Relaxed structures from a DFT study of F on O's site in a stack of amorphous ZrO2 between Pt(111) electrodes

They can include metastable forms and reference structures, such as a clean host or a free molecule. Learned potentials proposed many of the starting structures, and made any amorphous part.

A periodic cell (FO89Pt75Zr45), relaxed in r2SCAN:
210
Lattice="10.0476 0 0 0.3865 10.0402 0 0.5247 0.1948 28.5587" pbc="T T T"
Pt 5.485 2.512 0.041
Pt 8.215 3.186 0.03
Pt 0.813 3.817 0.015
Pt 6.237 5.207 0.022
Pt 4.345 7.16 0.019
Pt 3.547 4.51 0.056
Pt 8.976 5.803 0.118
Pt 5.138 9.876 0.106
Pt 7.012 7.865 0.211
Pt 1.682 0.668 2.208
Pt 1.291 8.047 2.17
Pt 9.408 10.036 2.238
Pt 4.319 1.404 2.311
Pt 7.067 2.061 2.311
Pt 9.762 2.681 2.327
Pt 2.404 3.373 2.332
Pt 5.134 4.074 2.331
Pt 3.177 6.047 2.306
Pt 3.99 8.733 2.337
Pt 7.823 4.715 2.393
Pt 0.522 5.378 2.386
Pt 5.897 6.73 2.402
Pt 8.641 7.375 2.387
Pt 6.706 9.474 2.357
Pt 8.614 1.561 4.531
Pt 1.27 2.223 4.544
Pt 2.8 7.599 4.529
Pt 0.892 9.575 4.541
Pt 3.171 0.232 4.577
Pt 5.896 0.946 4.567
Pt 3.964 2.943 4.577
Pt 6.684 3.587 4.621
Pt 9.411 4.252 4.614
Pt 2.065 4.927 4.647
Pt 4.76 5.62 4.59
Pt 5.551 8.301 4.582
Pt 8.266 8.953 4.564
Pt 7.506 6.262 4.662
Pt 10.191 6.934 4.657
Pt 7.466 0.491 6.8
Pt 10.168 1.116 6.787
Pt 2.798 1.775 6.823
Pt 5.516 2.472 6.842
Pt 8.244 3.12 6.845
Pt 4.368 7.195 6.778
Pt 7.086 7.842 6.823
Pt 5.132 9.867 6.785
Pt 0.932 3.779 6.863
Pt 3.619 4.494 6.893
Pt 6.317 5.127 6.86
Pt 1.677 6.491 6.923
Pt 9.73 8.435 6.934
Pt 2.359 9.144 6.878
Pt 9.037 5.755 6.973
Pt 4.379 1.356 9.134
Pt 9.737 2.645 9.115
Pt 3.268 6.104 9.135
Pt 5.907 6.707 9.062
Pt 3.978 8.79 9.058
Pt 6.656 9.394 9.097
Pt 9.328 10.075 9.054
Pt 2.485 3.289 9.209
Pt 5.167 3.99 9.193
Pt 7.813 4.598 9.228
Pt 0.525 5.297 9.183
Pt 1.645 0.714 9.264
Pt 7.045 1.991 9.262
Pt 8.515 7.318 9.267
Pt 1.219 8.107 9.26
O 0.995 5.047 11.16
O 3.615 6.59 11.246
O 0.95 7.965 11.322
O 8.042 6.841 11.352
F 9.327 0.242 11.592
Zr 2.954 4.633 11.703
Zr 5.786 6.458 11.736
O 3.595 0.084 11.784
Zr 1.395 1.562 11.897
Zr 9.145 4.9 11.865
O 9.824 2.744 12.097
Zr 2.878 8.411 12.055
O 4.979 4.673 12.26
Zr 7.89 1.646 12.357
O 7.596 3.734 12.441
Zr 9.231 8.258 12.366
O 7.432 9.62 12.366
O 2.784 2.796 12.624
O 5.064 7.988 12.95
O 1.689 9.945 12.931
Zr 5.117 0.157 13.104
O 5.935 1.98 13.118
O 9.713 6.222 13.255
O 6.682 6.051 13.497
O 2.316 5.154 13.561
Zr 6.158 4.027 13.943
O 2.409 7.788 13.887
O 8.372 1.214 14.187
O 9.64 8.569 14.283
O 3.615 0.183 14.629
O 1.214 1.825 14.564
Zr 2.45 3.419 14.698
Zr 1.104 6.441 14.841
Zr 5.758 7.366 14.912
O 4.491 3.418 15.021
O 6.392 9.485 15.014
Zr 1.978 9.745 14.996
O 7.853 3.887 15.215
O 0.59 4.176 15.307
Zr 9.393 2.437 15.524
O 7.551 7.354 15.745
O 5.698 5.469 15.755
Zr 8.43 9.395 15.755
O 9.983 0.386 16.095
O 1.515 8.053 16.143
O 2.485 5.631 16.218
O 4.575 7.922 16.497
Zr 7.687 5.464 16.632
Zr 4.987 10.084 16.56
O 9.66 5.948 16.823
O 7.793 1.2 16.925
O 2.659 3.162 16.864
O 2.671 0.228 17.135
Zr 4.647 4.103 17.062
O 4.93 1.859 17.358
O 9.856 2.754 17.474
Zr 1.052 4.485 17.506
O 8.993 8.727 17.546
Zr 2.768 7.412 17.605
O 6.593 3.948 17.665
O 6.194 9.378 18.069
Zr 9.655 0.498 18.157
O 4.275 5.802 18.255
O 1.472 6.253 18.535
O 7.559 6.474 18.459
Zr 2.822 1.878 18.626
Zr 6.715 1.973 18.638
Zr 9.69 7.241 18.817
O 1.092 8.753 18.802
Zr 5.663 7.694 19.005
O 4.386 3.245 19.244
O 1.82 3.635 19.206
O 1.112 1.085 19.344
O 3.716 8.139 19.304
O 8.232 0.662 19.559
O 9.63 5.188 19.68
O 7.512 3.219 20.016
Zr 7.667 5.087 20.233
O 5.872 5.976 20.247
O 3.379 0.748 20.295
O 5.888 1.177 20.31
Zr 4.157 4.972 20.257
O 8.66 7.975 20.545
Zr 2.144 9.373 20.523
O 6.041 8.527 20.898
Zr 0.923 4.134 21.028
O 2.433 5.481 21.028
Zr 7.595 9.829 21.118
O 1.054 7.648 21.276
Zr 4.431 1.775 21.685
O 2.252 2.743 21.747
O 0.663 0.266 21.927
O 4.922 3.748 21.879
O 8.138 5.578 22.139
O 3.342 8.704 22.149
O 4.428 6.412 22.168
O 9.749 3.062 22.321
Zr 9.404 7.303 22.437
O 5.955 0.597 22.696
O 10.593 5.485 22.684
Zr 2.377 6.75 22.696
Zr 5.158 8.293 22.759
O 8.17 8.917 23.037
Zr 1.146 1.673 23.114
O 3.354 1.375 23.509
Zr 5.093 5.019 23.528
Zr 9.001 4.325 23.764
O 2.968 4.959 23.803
O 0.979 7.86 23.857
O 6.879 4.027 24.012
O 5.999 6.809 24.083
O 8.917 1.263 24.194
O 9.004 6.238 24.53
O 3.567 7.521 24.529
Zr 7.101 0.2 24.612
O 5.409 9.348 24.612
O 0.88 3.316 24.825
O 1.4 0.526 25.118
Zr 3.762 0.905 25.375
O 5.734 1.731 25.359
O 4.71 4.548 25.538
Zr 1.874 8.393 25.519
Zr 2.555 4.418 25.664
O 8.581 3.567 25.825
Zr 5.3 7.623 25.82
O 7.293 8.469 25.849
Zr 9.77 1.803 25.934
Zr 6.52 3.575 25.995
Zr 8.566 6.984 26.251
O 3.134 2.525 26.416
O 2.069 6.301 26.375
O 8.046 0.823 26.48
O 6.804 5.803 26.524
O 10.104 8.37 26.484
O 3.667 9.168 26.467
Pt 2.141 6.615 28.447
Pt 7.923 0.698 28.505
Pt 0.612 1.363 28.529
Pt 3.299 2.087 28.457
Pt 10.293 8.701 28.519
Pt 3.021 9.388 28.457

A periodic cell (FO89Pt75Zr45), relaxed in r2SCAN:
210
Lattice="10.0476 0 0 0.3865 10.0402 0 0.5247 0.1948 28.5587" pbc="T T T"
Pt 5.514 2.489 0.044
Pt 0.84 3.805 0.033
Pt 6.259 5.187 0.016
Pt 4.373 7.14 0.007
Pt 8.243 3.17 0.06
Pt 3.562 4.497 0.054
Pt 9.001 5.785 0.119
Pt 5.174 9.848 0.094
Pt 7.044 7.84 0.223
Pt 1.327 8.011 2.134
Pt 1.716 0.64 2.209
Pt 9.429 10.011 2.236
Pt 4.354 1.369 2.307
Pt 7.103 2.026 2.33
Pt 5.167 4.038 2.318
Pt 3.207 6.007 2.299
Pt 4.025 8.693 2.33
Pt 9.795 2.647 2.368
Pt 2.435 3.333 2.358
Pt 7.86 4.688 2.415
Pt 0.547 5.334 2.396
Pt 5.927 6.687 2.411
Pt 8.671 7.347 2.387
Pt 6.727 9.433 2.368
Pt 2.831 7.533 4.503
Pt 0.921 9.54 4.491
Pt 3.213 0.19 4.561
Pt 5.924 0.895 4.565
Pt 8.637 1.512 4.58
Pt 1.286 2.164 4.597
Pt 4.003 2.888 4.586
Pt 6.736 3.541 4.628
Pt 4.788 5.546 4.581
Pt 10.225 6.89 4.614
Pt 5.574 8.236 4.602
Pt 8.277 8.91 4.571
Pt 9.434 4.2 4.674
Pt 2.074 4.841 4.663
Pt 7.543 6.225 4.688
Pt 7.456 0.414 6.822
Pt 10.168 1.037 6.846
Pt 2.818 1.712 6.837
Pt 5.547 2.411 6.823
Pt 4.393 7.092 6.781
Pt 9.766 8.395 6.838
Pt 2.415 9.077 6.793
Pt 5.147 9.787 6.792
Pt 8.278 3.051 6.941
Pt 3.618 4.394 6.893
Pt 6.341 5.056 6.864
Pt 1.69 6.39 6.862
Pt 7.107 7.769 6.867
Pt 0.919 3.672 6.957
Pt 9.066 5.698 7.003
Pt 4.362 1.233 9.112
Pt 3.279 5.937 9.114
Pt 5.92 6.602 9.096
Pt 1.241 7.957 9.057
Pt 3.978 8.661 9.076
Pt 9.325 9.932 9.06
Pt 1.642 0.572 9.218
Pt 7.007 1.9 9.227
Pt 5.139 3.874 9.194
Pt 0.532 5.146 9.233
Pt 8.534 7.214 9.246
Pt 6.642 9.297 9.151
Pt 9.697 2.511 9.312
Pt 2.482 3.159 9.294
Pt 7.768 4.537 9.29
O 1.14 7.719 11.061
O 0.937 4.873 11.28
O 3.585 6.528 11.251
O 8.316 6.95 11.371
O 9.649 2.346 11.475
F 9.09 9.784 11.629
Zr 2.952 4.591 11.739
Zr 5.699 6.545 11.714
O 3.277 0.263 11.834
Zr 9.029 4.97 11.795
Zr 1.435 1.536 11.917
Zr 2.89 8.411 11.879
O 6.688 10.061 11.958
Zr 7.651 1.557 12.273
O 5.003 4.711 12.25
Zr 9.805 8.033 12.497
O 7.732 3.691 12.589
O 1.325 9.777 12.647
O 2.889 2.749 12.667
O 4.84 8.063 12.93
Zr 4.823 0.445 13.144
O 5.831 2.168 13.24
O 9.728 6.098 13.37
O 6.672 6.168 13.422
O 1.921 7.699 13.587
O 2.366 5.051 13.659
Zr 6.13 4.115 13.961
O 8.24 1.18 14.122
O 0.964 1.835 14.144
O 9.587 8.684 14.382
O 3.232 0.271 14.717
Zr 2.418 3.268 14.704
Zr 5.69 7.452 14.846
Zr 1.621 9.652 14.77
Zr 1.127 6.265 14.934
O 6.22 9.579 14.91
O 4.447 3.453 15.059
O 7.817 3.944 15.252
O 0.601 4.079 15.344
Zr 9.254 2.451 15.473
O 5.658 5.53 15.687
O 7.455 7.457 15.76
Zr 8.281 9.468 15.775
O 1.584 8.024 16.044
O 9.985 0.479 16.073
O 2.532 5.543 16.313
O 4.426 7.949 16.331
Zr 7.625 5.55 16.622
Zr 4.836 10.094 16.565
O 9.644 5.938 16.736
O 7.731 1.251 16.867
O 2.579 3.051 16.861
Zr 4.546 4.174 17.048
O 4.886 1.859 17.367
O 2.708 0.138 17.477
O 9.758 2.759 17.46
Zr 0.99 4.442 17.546
O 9.013 8.78 17.511
O 6.511 4.018 17.622
Zr 2.767 7.492 17.638
O 6.157 9.3 17.924
Zr 9.664 0.557 18.153
O 4.318 5.917 18.269
O 1.433 6.302 18.481
O 7.576 6.51 18.461
Zr 6.671 2.046 18.604
Zr 2.842 1.877 18.695
Zr 9.681 7.29 18.803
O 1.089 8.792 18.799
Zr 5.672 7.735 19.072
O 4.374 3.325 19.211
O 1.811 3.659 19.215
O 1.067 1.143 19.397
O 3.725 8.156 19.364
O 8.203 0.711 19.511
O 9.642 5.186 19.632
O 7.464 3.265 19.995
Zr 7.695 5.122 20.235
O 5.857 1.193 20.259
Zr 4.181 5.034 20.266
O 5.91 6.02 20.281
O 3.357 0.784 20.387
O 8.662 8.026 20.532
Zr 2.129 9.405 20.546
O 6.049 8.599 20.93
Zr 0.935 4.159 21.046
O 2.44 5.524 21.005
Zr 7.612 9.907 21.118
O 1.045 7.675 21.277
Zr 4.466 1.818 21.724
O 2.255 2.794 21.779
O 4.933 3.791 21.87
O 0.652 0.291 21.953
O 8.169 5.612 22.131
O 4.433 6.429 22.171
O 3.329 8.713 22.16
O 9.745 3.089 22.323
Zr 9.409 7.344 22.445
O 6.056 0.751 22.697
O 10.611 5.51 22.69
Zr 2.379 6.764 22.702
Zr 5.145 8.294 22.773
O 8.18 8.96 23.026
Zr 1.151 1.7 23.136
O 3.38 1.399 23.517
Zr 5.111 5.04 23.543
Zr 9.017 4.349 23.777
O 2.985 4.984 23.81
O 0.993 7.883 23.861
O 6.896 4.053 24.014
O 6.015 6.827 24.081
O 8.965 1.288 24.202
O 9.012 6.27 24.527
O 3.594 7.552 24.523
Zr 7.14 0.244 24.611
O 5.445 9.384 24.577
O 0.9 3.338 24.826
O 1.428 0.547 25.126
Zr 3.796 0.933 25.387
O 5.762 1.756 25.378
O 4.729 4.558 25.541
Zr 1.903 8.421 25.518
Zr 2.576 4.434 25.673
O 8.603 3.589 25.82
Zr 5.341 7.662 25.826
O 7.318 8.493 25.836
Zr 9.796 1.831 25.959
Zr 6.546 3.607 26.013
Zr 8.592 7.009 26.259
O 3.151 2.541 26.423
O 2.085 6.316 26.365
O 8.077 0.837 26.483
O 6.829 5.824 26.518
O 10.129 8.39 26.474
O 3.712 9.187 26.457
Pt 2.162 6.617 28.433
Pt 3.051 9.369 28.445
Pt 7.955 0.686 28.514
Pt 0.642 1.356 28.536
Pt 3.324 2.068 28.472
Pt 10.32 8.692 28.511
